Relaxed point defects in KInSe2 (I4/mcm)

Each is one defect in a periodic cell, named by the atoms that it adds and removes. Nearby atoms may have rearranged, and its site needn't be the most stable one. Unless it was free, the lattice is the bulk crystal's, which may come from another functional.

Se in place of one In atom (In11K12Se25, charge +1), relaxed in r2SCAN:
48
Lattice="8.1403 -8.1403 0 4.0702 -4.0702 10.4334 -4.0702 -12.2105 3.4778" pbc="T T T"
K 8.134 -8.206 1.738
In -0.012 -4.067 1.749
K 4.021 -4.073 1.742
In 4.1 -8.137 1.754
Se 1.393 -13.603 3.441
Se 2.704 -17.625 3.493
Se 5.413 -14.916 3.492
Se 6.743 -10.854 3.517
Se -1.39 -10.819 3.484
Se 2.689 -9.527 3.477
Se 5.486 -6.735 3.489
Se 1.37 -5.47 3.471
Se 4.085 -16.291 5.214
In 0.012 -12.223 5.193
K 4.074 -12.16 5.218
In 8.158 -12.224 5.243
K 8.111 -8.208 5.226
K 0.067 -8.135 5.216
In 4.073 -8.126 5.219
K 4.018 -4.112 5.225
Se 5.456 -17.663 6.902
Se 2.722 -14.921 6.934
Se -1.394 -13.607 6.935
Se 1.395 -10.82 6.937
Se 5.451 -9.531 6.948
Se 6.749 -13.616 6.966
Se 9.549 -10.807 6.985
Se 2.693 -6.766 6.99
In 4.095 -16.3 8.728
K 8.208 -16.247 8.709
In -0.008 -12.205 8.653
K 4.113 -12.154 8.706
In 8.13 -12.205 8.698
In 4.069 -8.172 8.717
K 8.094 -8.118 8.681
K 4.094 -4.115 8.685
Se 6.75 -18.961 10.405
Se 2.685 -17.678 10.414
Se 5.474 -14.886 10.414
Se 1.397 -13.61 10.373
Se 9.547 -13.574 10.419
Se 5.456 -6.76 10.44
Se 6.784 -10.808 10.461
Se 2.658 -9.557 10.476
In 8.145 -20.36 12.09
In 4.064 -16.27 12.169
K 8.114 -16.227 12.16
K 4.123 -12.237 12.163

K in place of one Se atom (In12K13Se23, charge +1), relaxed in r2SCAN:
48
Lattice="8.1403 -8.1403 0 4.0702 -4.0702 10.4334 -4.0702 -12.2105 3.4778" pbc="T T T"
K 8.126 -8.165 1.729
In 4.146 -8.079 1.701
K 4.057 -4.092 1.73
In 0.088 -3.967 1.692
Se 1.399 -13.557 3.449
Se 1.322 -5.502 3.444
Se 2.372 -17.981 3.483
K 6.186 -14.155 3.488
Se 6.715 -10.888 3.485
Se -1.344 -10.82 3.503
Se 2.739 -9.475 3.474
Se 5.499 -6.714 3.484
In 3.959 -16.419 4.951
In 8.257 -12.12 5.243
In 4.124 -8.074 5.23
In -0.015 -12.261 5.266
K 3.872 -11.992 5.332
K 0.236 -8.345 5.336
Se 5.457 -17.672 6.79
Se 2.692 -14.952 6.793
Se 6.755 -13.605 6.83
Se -1.416 -13.637 7.019
Se 9.561 -10.786 6.991
Se 5.447 -9.534 6.959
Se 2.685 -6.771 7
Se 1.338 -10.888 7.076
In 4.035 -16.344 8.545
K 4.088 -20.318 8.701
K 0.051 -16.251 8.701
K 8.082 -16.338 8.69
K 4.003 -12.289 8.693
In 8.102 -12.219 8.667
In 4.061 -8.178 8.717
K 8.101 -8.159 8.694
K 4.044 -4.106 8.695
In -0.067 -12.256 8.839
Se 5.403 -14.939 10.306
Se 2.66 -17.689 10.363
Se 9.473 -13.649 10.375
Se 6.694 -10.872 10.42
Se 5.506 -6.71 10.382
Se 2.675 -9.529 10.533
Se 6.745 -18.976 10.593
Se 1.321 -13.602 10.589
In 4.03 -16.297 12.113
K 7.923 -16.054 12.052
K 4.277 -12.432 12.06
In 8.004 -20.464 12.437

K in place of one Se atom (In12K13Se23, charge +3), relaxed in r2SCAN:
48
Lattice="8.1403 -8.1403 0 4.0702 -4.0702 10.4334 -4.0702 -12.2105 3.4778" pbc="T T T"
K 8.24 -8.321 1.727
In 4.167 -8.068 1.659
In -0.033 -4.083 1.715
K 3.881 -3.978 1.731
Se 5.583 -6.663 3.389
Se 2.507 -17.845 3.474
Se 1.5 -13.523 3.454
Se 6.674 -10.926 3.496
Se -1.307 -10.724 3.493
Se 2.823 -9.388 3.478
Se 1.28 -5.544 3.456
K 5.484 -14.86 3.558
In 0.061 -12.178 5.208
In 8.186 -12.187 5.192
K 3.979 -11.925 5.319
K 0.297 -8.232 5.317
In 4.155 -8.04 5.268
In 3.296 -17.036 5.766
Se 5.493 -17.635 6.914
Se -1.352 -13.563 6.943
Se 6.781 -13.575 6.882
Se 2.686 -14.874 6.972
Se 1.452 -10.766 6.967
Se 9.568 -10.749 7
Se 5.509 -9.463 6.958
Se 2.75 -6.708 7
In 0.057 -12.143 8.637
K 4.134 -20.294 8.695
K 0.041 -16.234 8.695
In 4.17 -16.206 8.736
K 8.186 -16.236 8.686
K 4.113 -12.173 8.688
In 8.126 -12.19 8.688
In 4.053 -8.187 8.735
K 7.987 -7.998 8.717
K 4.221 -4.229 8.715
Se 6.76 -18.958 10.447
Se 2.755 -17.61 10.426
Se 5.542 -14.81 10.411
Se 1.376 -13.635 10.397
Se 9.564 -13.57 10.361
Se 6.771 -10.788 10.417
Se 2.623 -9.591 10.486
Se 5.444 -6.769 10.457
In 7.377 -21.131 11.621
K 8.055 -16.007 12.06
K 4.318 -12.309 12.061
In 4.132 -16.208 12.167

K in place of one Se atom (In12K13Se23, charge -1), relaxed in r2SCAN:
48
Lattice="8.1403 -8.1403 0 4.0702 -4.0702 10.4334 -4.0702 -12.2105 3.4778" pbc="T T T"
In 4.123 -8.104 1.73
In 0.167 -3.867 1.692
K 6.302 -14.028 3.443
Se 1.375 -5.438 3.443
Se 2.667 -17.683 3.486
Se 1.424 -13.552 3.455
Se -1.338 -10.786 3.489
Se 6.76 -10.809 3.479
Se 2.696 -9.515 3.472
Se 5.467 -6.747 3.52
In 4.18 -15.921 5.094
K 4.055 -20.126 5.203
K 0.18 -16.301 5.209
In -0.023 -12.249 5.233
In 4.079 -8.132 5.238
K 4.053 -4.129 5.232
In 8.274 -12.068 5.257
K 0.077 -8.339 5.347
K 3.855 -12.153 5.359
Se 6.759 -13.571 6.848
Se -1.477 -13.649 6.887
Se 5.415 -17.69 6.97
Se 1.333 -10.873 7.008
Se 9.587 -10.763 7.021
Se 5.444 -9.564 6.954
Se 2.649 -6.794 6.995
Se 2.501 -14.918 7.113
In 3.971 -16.359 8.632
K 4.12 -20.272 8.708
K 8.006 -16.421 8.698
K 3.942 -12.322 8.699
In 8.115 -12.205 8.685
In 4.106 -8.14 8.707
In -0.091 -12.321 8.754
Se 1.354 -13.789 10.273
Se 5.556 -6.659 10.343
Se 6.735 -19.019 10.431
Se 5.416 -14.932 10.374
Se 9.496 -13.626 10.409
Se 2.644 -17.744 10.486
Se 6.718 -10.848 10.454
Se 2.744 -9.469 10.536
K 7.94 -16.179 12.038
K 4.141 -12.419 12.033
In 4.039 -16.299 12.142
K 4.253 -20.362 12.198
K -0.017 -16.145 12.194
In 8.503 -20.271 12.297

K in place of one Se atom (In12K13Se23, charge -3), relaxed in r2SCAN:
48
Lattice="8.1403 -8.1403 0 4.0702 -4.0702 10.4334 -4.0702 -12.2105 3.4778" pbc="T T T"
In 4.125 -8.12 1.816
In 0.353 -3.515 1.802
K 6.371 -13.88 3.099
Se 1.434 -13.548 3.4
Se -1.334 -10.779 3.42
Se 2.707 -17.645 3.509
Se 2.678 -9.526 3.524
Se 5.464 -6.761 3.579
Se 1.326 -5.651 3.786
Se 6.434 -10.791 3.94
In 4.262 -15.821 4.996
K 4.058 -20.136 5.178
K 0.115 -16.295 5.169
In -0.05 -12.264 5.166
K 3.967 -4.193 5.199
In 8.123 -12.173 5.331
In 4.083 -8.177 5.33
K 3.877 -12.186 5.412
K 0.056 -8.262 5.37
Se 5.463 -17.668 6.865
Se -1.51 -13.656 6.857
Se 1.295 -10.896 6.943
Se 2.495 -14.89 7.004
Se 9.534 -10.836 7.049
Se 6.704 -13.644 7.068
Se 5.424 -9.571 7.067
Se 2.678 -6.81 7.064
In 4.012 -16.312 8.505
K 4.081 -20.358 8.695
K 8.093 -16.472 8.714
In -0.094 -12.33 8.715
K 3.888 -12.246 8.725
In 8.106 -12.235 8.766
In 4.17 -8.095 8.846
Se 5.836 -6.465 9.96
Se 1.328 -13.868 10.188
Se 2.696 -17.725 10.267
Se 6.734 -19.043 10.41
Se 5.403 -14.942 10.363
Se 2.677 -9.543 10.381
Se 9.534 -13.611 10.495
Se 6.751 -10.836 10.54
In 3.97 -16.38 12.075
K 7.947 -16.121 12.057
K 4.206 -12.378 12.065
K 4.27 -20.397 12.155
In 8.565 -20.334 12.247
K -0.028 -16.189 12.155

K in place of one Se atom (In12K13Se23, charge +2, atomic moments summing to 0.7 μB), relaxed in r2SCAN:
48
Lattice="8.1403 -8.1403 0 4.0702 -4.0702 10.4334 -4.0702 -12.2105 3.4778" pbc="T T T"
K 8.248 -8.3 1.732
In 4.151 -8.077 1.685
In -0.025 -4.091 1.706
K 3.945 -3.975 1.73
Se 1.52 -13.521 3.446
Se 1.319 -5.547 3.414
Se 2.613 -17.743 3.488
K 4.965 -15.345 3.516
Se 6.684 -10.911 3.461
Se -1.303 -10.71 3.505
Se 2.773 -9.437 3.459
Se 5.511 -6.714 3.496
In 8.145 -12.251 5.155
In 0.103 -12.153 5.197
K 4.051 -11.981 5.299
K 0.237 -8.177 5.302
In 4.083 -8.095 5.292
In 3.254 -17.152 5.92
Se 6.766 -13.595 6.929
Se -1.298 -13.528 6.93
Se 9.539 -10.795 6.899
Se 1.512 -10.721 6.906
Se 5.541 -17.647 7.031
Se 2.74 -14.853 7.013
Se 5.504 -9.478 6.979
Se 2.731 -6.695 7.027
In 0.116 -12.069 8.608
K 4.125 -20.294 8.7
K 0.08 -16.206 8.703
K 8.21 -16.202 8.687
K 4.126 -12.159 8.688
In 8.15 -12.172 8.678
In 4.069 -8.163 8.734
In 4.231 -16.153 8.773
Se 6.765 -18.894 10.341
Se 1.413 -13.561 10.359
Se 9.582 -13.541 10.375
Se 6.797 -10.773 10.419
Se 2.781 -17.563 10.452
Se 5.583 -14.755 10.467
Se 2.636 -9.572 10.453
Se 5.461 -6.755 10.458
In 7.257 -21.181 11.47
K 8.111 -16.053 12.06
K 4.269 -12.247 12.067
K 3.943 -20.199 12.199
K 0.155 -16.376 12.204
In 4.162 -16.169 12.184

K in place of one Se atom (In12K13Se23, charge -2, atomic moments summing to 0.7 μB), relaxed in r2SCAN:
48
Lattice="8.1403 -8.1403 0 4.0702 -4.0702 10.4334 -4.0702 -12.2105 3.4778" pbc="T T T"
In 4.137 -8.095 1.766
In 0.277 -3.672 1.76
K 6.311 -13.962 3.248
Se 1.432 -13.54 3.42
Se 2.684 -17.672 3.512
Se -1.336 -10.775 3.453
Se 2.692 -9.511 3.484
Se 5.474 -6.747 3.55
Se 1.338 -5.543 3.622
Se 6.586 -10.793 3.729
In 4.226 -15.875 5.054
K 4.057 -20.137 5.195
K 0.145 -16.299 5.19
In -0.041 -12.256 5.194
K 3.999 -4.168 5.208
In 8.181 -12.132 5.308
In 4.086 -8.156 5.272
K 3.877 -12.17 5.377
K 0.064 -8.287 5.351
Se 5.439 -17.688 6.928
Se -1.503 -13.661 6.856
Se 6.721 -13.617 6.969
Se 1.307 -10.891 6.975
Se 9.552 -10.805 7.036
Se 5.432 -9.581 6.993
Se 2.661 -6.811 7.016
Se 2.495 -14.91 7.057
In 3.984 -16.343 8.572
K 4.105 -20.317 8.707
K 8.062 -16.467 8.712
In -0.104 -12.34 8.732
K 3.891 -12.275 8.718
In 8.101 -12.22 8.73
In 4.138 -8.126 8.759
Se 5.698 -6.563 10.127
Se 1.332 -13.851 10.218
Se 6.747 -19.039 10.43
Se 2.672 -17.735 10.4
Se 5.412 -14.925 10.354
Se 9.52 -13.614 10.449
Se 6.736 -10.827 10.498
Se 2.745 -9.461 10.506
K 7.947 -16.12 12.045
In 4.02 -16.313 12.103
K 4.193 -12.385 12.052
K 4.268 -20.37 12.179
K -0.029 -16.182 12.172
In 8.543 -20.343 12.28

K in place of one In atom (In11K13Se24, charge -1, atomic moments summing to 0.7 μB), loosely relaxed in r2SCAN:
48
Lattice="8.1403 -8.1403 0 4.0702 -4.0702 10.4334 -4.0702 -12.2105 3.4778" pbc="T T T"
K 8.136 -8.154 1.721
In 4.078 -8.138 1.703
In -0.049 -4.106 1.688
Se 5.576 -14.705 3.161
Se 6.728 -10.842 3.441
Se 5.496 -6.744 3.436
Se 1.396 -5.473 3.401
Se 1.391 -13.594 3.484
Se 2.694 -9.523 3.46
Se -1.408 -10.807 3.576
In 8.112 -12.273 5.148
K 0.119 -16.267 5.208
K 4.069 -12.354 5.22
In 0.024 -12.23 5.249
K 8.09 -8.225 5.233
K -0.033 -8.128 5.201
In 4.084 -8.132 5.177
K 4.2 -16.442 5.283
Se 9.498 -10.857 6.828
Se 6.751 -13.632 6.947
Se 1.411 -10.813 6.949
Se 5.464 -9.539 6.896
Se 2.716 -6.734 6.919
Se -1.386 -13.618 6.957
Se 2.573 -14.771 7.259
Se 5.64 -17.841 7.572
In 4.13 -8.111 8.647
K 0.018 -16.268 8.7
K 8.216 -16.209 8.724
In 0.051 -12.249 8.689
K 4.08 -12.223 8.714
In 8.17 -12.159 8.653
In 4.004 -16.204 8.794
Se 6.749 -18.957 10.342
Se 2.704 -9.511 10.306
Se 9.532 -13.586 10.388
Se 6.75 -10.823 10.415
Se 5.475 -6.747 10.439
Se 2.649 -17.669 10.532
Se 5.46 -14.856 10.541
Se 1.354 -13.563 10.486
K 4.063 -20.325 12.132
K 8.118 -16.275 12.132
K -0.013 -16.239 12.137
K 4.033 -12.203 12.14
In 4.043 -16.257 12.223
In 8.146 -20.358 12.278
Se 6.55 -21.864 13.574

In in place of one Se atom (In13K12Se23, charge +1), relaxed in r2SCAN:
48
Lattice="8.1403 -8.1403 0 4.0702 -4.0702 10.4334 -4.0702 -12.2105 3.4778" pbc="T T T"
In -0.091 -4.167 1.601
In 4.109 -8.128 1.771
Se 3.051 -17.301 3.467
In 5.959 -14.4 3.46
Se 1.412 -13.578 3.452
Se 6.358 -11.446 3.481
Se -1.368 -10.789 3.477
Se 2.685 -9.525 3.471
Se 5.477 -6.733 3.509
Se 0.793 -5.839 3.482
K 4.082 -20.074 5.161
K 0.253 -16.259 5.167
In -0.049 -12.263 5.2
In 4.063 -8.129 5.216
K 4.048 -4.105 5.213
In 4.336 -15.912 5.347
In 8.006 -12.343 5.368
K 3.795 -12.121 5.365
K 0.096 -8.398 5.37
Se -1.5 -13.682 6.882
Se 9.474 -10.863 6.88
Se 5.482 -9.537 6.898
Se 2.693 -6.721 6.948
Se 5.456 -17.65 7.001
Se 1.316 -10.884 6.965
Se 2.644 -14.861 7.092
Se 6.702 -13.666 7.158
In -0.106 -12.3 8.646
In 4.122 -8.117 8.638
K 4.058 -20.317 8.702
In 4.013 -16.347 8.73
K 8.131 -16.33 8.691
K 4.059 -12.201 8.684
In 8.149 -12.204 8.769
Se 1.403 -13.655 10.277
Se 2.652 -9.569 10.253
Se 6.757 -18.991 10.388
Se 5.437 -14.919 10.402
Se 2.646 -17.722 10.501
Se 9.613 -13.539 10.47
Se 6.81 -10.763 10.501
Se 5.449 -6.783 10.506
In 8.505 -20.112 12.025
K 7.896 -16.181 11.999
K 4.18 -12.45 11.997
K 4.217 -20.368 12.17
In 4.054 -16.283 12.165
K 0.005 -16.156 12.16

In in place of one Se atom (In13K12Se23, charge +3), relaxed in r2SCAN:
48
Lattice="8.1403 -8.1403 0 4.0702 -4.0702 10.4334 -4.0702 -12.2105 3.4778" pbc="T T T"
In 4.115 -8.116 1.617
In -0.032 -4.086 1.585
K 8.201 -8.327 1.718
K 3.891 -4.021 1.723
Se 5.552 -6.679 3.319
Se 2.772 -9.443 3.413
Se 1.152 -5.583 3.436
Se 2.592 -17.758 3.454
Se 1.411 -13.601 3.495
Se 6.628 -11.066 3.47
Se -1.39 -10.811 3.536
In 6.277 -14.083 3.845
In -0.026 -12.265 5.244
In 8.337 -12.037 5.236
In 4.127 -8.07 5.169
K 3.82 -12.024 5.291
K 0.209 -8.392 5.287
In 3.416 -16.927 5.719
Se 6.793 -13.578 6.767
Se 5.488 -9.503 6.862
Se 2.723 -6.723 6.905
Se 5.477 -17.685 7.008
Se -1.433 -13.648 7.004
Se 1.365 -10.851 6.997
Se 9.624 -10.709 6.997
Se 2.66 -14.895 7.054
In 8.151 -12.167 8.632
In 4.062 -8.177 8.623
K 4.068 -20.258 8.715
K 0.099 -16.284 8.723
K 8.168 -16.205 8.657
In -0.027 -12.213 8.687
K 4.138 -12.194 8.661
K 8.042 -8.075 8.686
K 4.14 -4.16 8.688
In 4.14 -16.241 8.802
Se 9.545 -13.585 10.314
Se 1.393 -13.605 10.435
Se 6.749 -10.809 10.365
Se 2.633 -9.578 10.365
Se 5.451 -6.766 10.385
Se 6.752 -18.924 10.465
Se 2.705 -17.651 10.469
Se 5.504 -14.846 10.483
In 7.834 -20.651 11.972
K 8.023 -16.18 12.073
K 4.149 -12.338 12.068
In 4.078 -16.258 12.221

In in place of one Se atom (In13K12Se23, charge -1), relaxed in r2SCAN:
48
Lattice="8.1403 -8.1403 0 4.0702 -4.0702 10.4334 -4.0702 -12.2105 3.4778" pbc="T T T"
In 4.153 -8.084 1.736
In 0.012 -4.066 1.739
Se 2.65 -17.687 3.49
In 5.888 -14.535 3.491
Se 1.458 -13.525 3.458
Se 6.75 -10.804 3.475
Se -1.32 -10.736 3.492
Se 2.729 -9.497 3.472
Se 5.502 -6.714 3.509
Se 1.463 -5.433 3.454
K 4.078 -20.212 5.2
K 0.097 -16.267 5.204
In 4.071 -16.026 5.158
In 8.103 -12.271 5.194
In 0.023 -12.193 5.225
In 4.108 -8.098 5.227
K 4.04 -4.079 5.227
K 3.995 -12.104 5.322
K 0.155 -8.211 5.316
Se 5.417 -17.652 6.943
Se -1.426 -13.592 6.884
Se 9.502 -10.841 6.904
Se 5.481 -9.517 6.941
Se 6.733 -13.617 6.982
Se 1.388 -10.823 6.993
Se 2.704 -6.744 6.984
Se 2.542 -14.895 7.096
K 4.11 -20.319 8.696
K 8.066 -16.365 8.694
In 4.015 -16.324 8.669
In -0.051 -12.262 8.714
K 3.998 -12.269 8.701
In 8.131 -12.2 8.69
In 4.11 -8.133 8.706
Se 1.36 -13.703 10.327
Se 6.735 -18.994 10.415
Se 5.457 -14.895 10.391
Se 9.537 -13.593 10.415
Se 2.704 -9.526 10.421
Se 5.486 -6.732 10.448
Se 2.682 -17.697 10.499
Se 6.765 -10.816 10.46
K 8.072 -16.153 12.075
K 4.208 -12.278 12.075
K 4.203 -20.378 12.179
In 8.342 -20.29 12.237
K -0.03 -16.178 12.18
In 4.078 -16.249 12.158

In in place of one Se atom (In13K12Se23, charge -3), relaxed in r2SCAN:
48
Lattice="8.1403 -8.1403 0 4.0702 -4.0702 10.4334 -4.0702 -12.2105 3.4778" pbc="T T T"
K 4.132 -12.094 1.726
K 0.313 -8.16 1.698
In 4.231 -8.089 1.719
In 0.142 -3.924 1.726
Se 6.765 -10.516 3.128
Se 1.596 -5.346 3.318
Se 2.739 -17.548 3.487
Se 1.466 -13.55 3.506
Se -1.296 -10.727 3.527
Se 2.796 -9.508 3.473
Se 5.52 -6.682 3.517
In 6.145 -14.792 3.595
In 7.577 -12.576 4.963
K 4.13 -20.147 5.118
K 8.124 -8.243 5.144
K 0.155 -16.251 5.181
In 4.174 -15.966 5.246
In 0.027 -12.196 5.237
In 4.143 -8.091 5.223
K 3.952 -4.028 5.22
K 4.02 -12.218 5.347
K 0.232 -8.244 5.388
Se 9.277 -11.018 6.695
Se -1.415 -13.605 6.892
Se 5.464 -9.56 6.936
Se 5.369 -17.722 6.992
Se 1.406 -10.849 7.03
Se 2.723 -6.746 6.978
Se 2.529 -14.907 7.178
Se 6.546 -13.847 7.347
In 8.072 -12.259 8.618
In 4.026 -16.356 8.72
In -0.105 -12.246 8.732
In 4.129 -8.132 8.702
K 8.061 -16.386 8.759
K 3.956 -12.307 8.796
Se 6.574 -18.958 10.315
Se 5.573 -6.676 10.326
Se 9.577 -13.553 10.357
Se 6.85 -10.793 10.449
Se 2.618 -17.703 10.505
Se 5.447 -14.953 10.469
Se 1.284 -13.531 10.467
Se 2.778 -9.493 10.456
K 4.217 -20.488 12.116
K -0.129 -16.04 12.119
In 4.048 -16.299 12.208
In 8.245 -19.9 12.27

In in place of one Se atom (In13K12Se23, charge +2, atomic moments summing to 0.6 μB), relaxed in r2SCAN:
48
Lattice="8.1403 -8.1403 0 4.0702 -4.0702 10.4334 -4.0702 -12.2105 3.4778" pbc="T T T"
In 4.119 -8.113 1.618
In -0.042 -4.098 1.577
K 8.182 -8.308 1.7
K 3.897 -4.043 1.711
Se 2.701 -17.648 3.344
Se 5.537 -6.686 3.333
Se 6.58 -11.109 3.437
Se 2.764 -9.448 3.413
Se 1.106 -5.626 3.41
Se 1.415 -13.583 3.507
Se -1.374 -10.815 3.544
In 6.159 -14.186 3.796
In 8.246 -12.121 5.234
In 4.124 -8.067 5.167
In -0.029 -12.268 5.273
K 3.82 -12.016 5.312
K 0.207 -8.391 5.308
In 3.419 -16.912 5.634
Se 6.748 -13.619 6.813
Se 9.573 -10.764 6.935
Se 5.492 -9.501 6.858
Se 2.72 -6.719 6.907
Se 5.442 -17.696 6.987
Se 2.631 -14.929 7.044
Se -1.449 -13.66 7
Se 1.34 -10.873 7.029
In 8.133 -12.195 8.628
In 4.076 -8.165 8.614
K 4.093 -20.277 8.721
K 0.067 -16.263 8.733
K 8.13 -16.272 8.674
K 4.077 -12.232 8.674
In 4.105 -16.272 8.785
In -0.061 -12.251 8.765
Se 9.55 -13.591 10.327
Se 2.639 -9.576 10.331
Se 1.405 -13.606 10.432
Se 6.745 -10.814 10.371
Se 5.453 -6.765 10.384
Se 6.762 -18.927 10.472
Se 2.692 -17.67 10.486
Se 5.485 -14.865 10.457
K 7.995 -16.179 12.049
K 4.151 -12.368 12.05
K 4.111 -20.306 12.159
In 8.342 -20.172 12.218
In 4.076 -16.265 12.217
K 0.048 -16.238 12.158

In in place of one Se atom (In13K12Se23, charge -2, atomic moments summing to 0.5 μB), relaxed in r2SCAN:
48
Lattice="8.1403 -8.1403 0 4.0702 -4.0702 10.4334 -4.0702 -12.2105 3.4778" pbc="T T T"
K 0.147 -8.13 1.71
In 4.157 -8.089 1.727
In 0.089 -3.958 1.706
Se 1.563 -5.379 3.318
Se 6.813 -10.648 3.353
Se 2.78 -17.571 3.469
Se 1.433 -13.551 3.483
Se -1.334 -10.765 3.517
Se 2.724 -9.495 3.461
Se 5.501 -6.71 3.506
In 5.873 -14.501 3.616
In 7.756 -12.602 4.986
K 4.103 -20.18 5.173
K 0.162 -16.245 5.18
In 0.018 -12.204 5.236
K 8.164 -8.181 5.202
In 4.097 -8.1 5.212
K 3.987 -4.07 5.206
In 4.212 -16.035 5.264
K 3.964 -12.128 5.322
K 0.098 -8.247 5.33
Se 9.327 -11.017 6.681
Se -1.41 -13.602 6.903
Se 5.468 -9.53 6.921
Se 1.388 -10.824 7.005
Se 2.685 -6.752 6.965
Se 5.407 -17.737 7.055
Se 2.567 -14.916 7.14
Se 6.62 -13.719 7.186
In 8.117 -12.208 8.639
K 8.065 -16.355 8.742
In 4.026 -16.333 8.731
In -0.059 -12.251 8.722
K 4 -12.27 8.748
In 4.118 -8.121 8.682
Se 6.744 -18.988 10.437
Se 1.366 -13.646 10.361
Se 9.558 -13.55 10.39
Se 6.819 -10.782 10.441
Se 2.74 -9.482 10.429
Se 5.528 -6.677 10.355
Se 2.652 -17.706 10.518
Se 5.442 -14.91 10.469
K 4.257 -20.443 12.138
K 8.151 -16.159 12.138
K -0.097 -16.098 12.132
In 8.437 -20.142 12.25
In 4.05 -16.281 12.201

In in place of one K atom (In13K11Se24, charge +2), relaxed in r2SCAN:
48
Lattice="8.1403 -8.1403 0 4.0702 -4.0702 10.4334 -4.0702 -12.2105 3.4778" pbc="T T T"
In 4.174 -8.216 1.739
K 0.135 -8.056 1.698
K 3.981 -4.197 1.729
In -0.05 -3.986 1.71
Se 5.469 -14.886 3.361
Se 1.359 -5.398 3.431
Se 1.417 -13.749 3.452
Se 6.698 -10.831 3.487
Se -1.134 -10.733 3.452
Se 2.674 -9.564 3.46
Se 5.481 -6.766 3.491
Se 3.1 -18.01 3.83
In 5.077 -19.297 5.225
In 0.284 -12.197 5.17
In 8.069 -12.231 5.203
K 4.131 -12.112 5.203
K 7.949 -8.261 5.177
In 4.055 -8.167 5.205
K 0.137 -8.018 5.198
In 4.096 -15.94 5.251
K 3.901 -4.237 5.267
Se -1.785 -13.169 6.593
Se 6.678 -13.666 6.923
Se 9.493 -10.875 6.948
Se 5.414 -9.595 6.928
Se 5.54 -17.38 6.97
Se 2.517 -14.842 6.971
Se 1.372 -10.834 7.05
Se 2.667 -6.83 6.985
K 8.003 -8.327 8.646
K 8.186 -16.254 8.74
In 8.107 -12.304 8.671
K 4.06 -12.208 8.705
In -0.207 -12.14 8.687
In 4.072 -8.216 8.706
In 3.815 -16.231 8.754
K 3.97 -4.277 8.758
Se 1.23 -13.721 10.233
Se 2.572 -17.78 10.421
Se 5.359 -14.969 10.435
Se 9.512 -13.683 10.384
Se 5.479 -6.77 10.387
Se 6.818 -10.885 10.458
Se 2.663 -9.569 10.455
Se 6.636 -19.114 10.619
In 4.097 -16.525 12.104
In 8.237 -20.537 12.161
K 8.147 -16.292 12.16

One K vacancy (In32K31Se64, charge -1), relaxed in r2SCAN:
127
Lattice="-16.2806 0 0 0 -16.2806 0 -8.1403 -8.1403 13.9112" pbc="T T T"
Se -13.535 -14.831 -0.001
Se -1.448 -13.535 0.002
Se -14.9 -10.809 0.005
Se -1.383 -5.467 0.002
Se -14.837 -2.743 0.002
Se -10.813 -1.379 0.003
Se -2.745 -1.444 0.002
In -12.239 -16.278 1.738
K -8.135 -16.275 1.741
In -4.038 -16.277 1.738
In -16.282 -12.24 1.74
K -12.198 -12.198 1.738
In -8.14 -12.201 1.739
K -4.088 -12.199 1.738
K -16.278 -8.134 1.74
In -12.203 -8.137 1.738
K -8.137 -8.135 1.743
In -4.08 -8.138 1.74
K -12.203 -4.087 1.738
In -8.14 -4.077 1.74
K -4.09 -4.086 1.737
In -16.283 -4.04 1.739
Se -13.534 -17.724 3.475
Se -5.467 -17.66 3.473
Se -10.811 -14.898 3.474
Se -2.742 -14.832 3.476
Se -6.758 -13.58 3.487
Se -14.835 -13.532 3.48
Se -17.661 -10.813 3.476
Se -9.521 -10.809 3.484
Se -13.589 -9.525 3.478
Se -5.472 -9.524 3.485
Se -10.811 -6.754 3.485
Se -2.694 -6.753 3.481
Se -14.904 -5.465 3.479
Se -6.761 -5.469 3.489
Se -17.73 -2.741 3.473
Se -9.523 -2.696 3.484
K -16.277 -16.277 4.678
In -12.189 -16.309 5.203
K -8.141 -16.283 5.214
In -4.086 -16.252 5.203
In -16.251 -12.19 5.208
K -12.191 -12.207 5.216
In -8.138 -12.198 5.232
K -4.067 -12.19 5.218
K -16.284 -8.143 5.213
In -12.203 -8.146 5.224
In -4.079 -8.134 5.225
In -16.317 -4.085 5.205
K -12.211 -4.082 5.218
In -8.145 -4.079 5.233
K -4.087 -4.066 5.217
K -8.144 -8.143 5.279
Se -14.904 -18.973 6.922
Se -18.97 -17.663 6.923
Se -13.586 -14.896 6.918
Se -17.661 -13.586 6.925
Se -6.752 -18.966 6.965
Se -10.803 -17.678 6.97
Se -5.475 -14.882 6.964
Se -9.528 -13.595 6.963
Se -14.878 -10.802 6.968
Se -6.753 -10.812 6.978
Se -18.967 -9.522 6.963
Se -10.817 -9.527 6.974
Se -13.596 -6.756 6.957
Se -5.466 -6.753 6.972
Se -17.684 -5.476 6.966
Se -9.526 -5.468 6.979
K -16.273 -16.273 8.52
K -20.356 -20.351 8.698
K -12.218 -20.358 8.697
In -8.133 -20.355 8.715
In -16.279 -20.348 8.676
In -20.345 -16.287 8.674
In -12.213 -16.27 8.675
K -8.136 -16.276 8.696
K -20.349 -12.208 8.697
In -16.283 -12.21 8.678
K -12.209 -12.215 8.696
In -8.146 -12.208 8.714
In -20.353 -8.141 8.713
K -16.278 -8.135 8.696
In -12.211 -8.136 8.711
K -8.137 -8.136 8.874
Se -14.897 -21.734 10.429
Se -17.668 -18.954 10.414
Se -9.54 -18.943 10.419
Se -21.734 -17.668 10.423
Se -13.607 -17.664 10.41
Se -18.951 -14.894 10.411
Se -10.825 -14.89 10.425
Se -14.894 -13.603 10.418
Se -6.741 -13.616 10.424
Se -17.666 -10.823 10.426
Se -13.618 -9.542 10.421
Se -18.943 -6.736 10.421
Se -6.759 -21.726 10.473
Se -9.521 -10.832 10.465
Se -21.727 -9.516 10.468
Se -10.835 -6.76 10.465
K -16.284 -16.283 12.118
K -20.348 -20.329 12.17
In -16.287 -20.34 12.162
K -12.222 -20.348 12.168
In -8.173 -20.327 12.187
In -20.34 -16.278 12.155
In -12.219 -16.282 12.155
K -8.144 -16.284 12.17
K -20.336 -12.203 12.168
In -16.277 -12.215 12.163
K -12.208 -12.221 12.169
In -8.111 -12.229 12.185
In -12.229 -8.173 12.181
In -20.33 -8.104 12.184
K -16.284 -8.142 12.171
K -8.139 -8.137 12.712
Se -13.606 -23.04 13.909
Se -17.666 -21.727 13.908
Se -14.896 -18.949 13.904
Se -18.951 -17.66 13.905
Se -10.839 -17.66 13.906
Se -21.724 -14.899 13.9
Se -13.61 -14.899 13.9
Se -17.666 -13.608 13.905
Se -14.896 -10.831 13.909
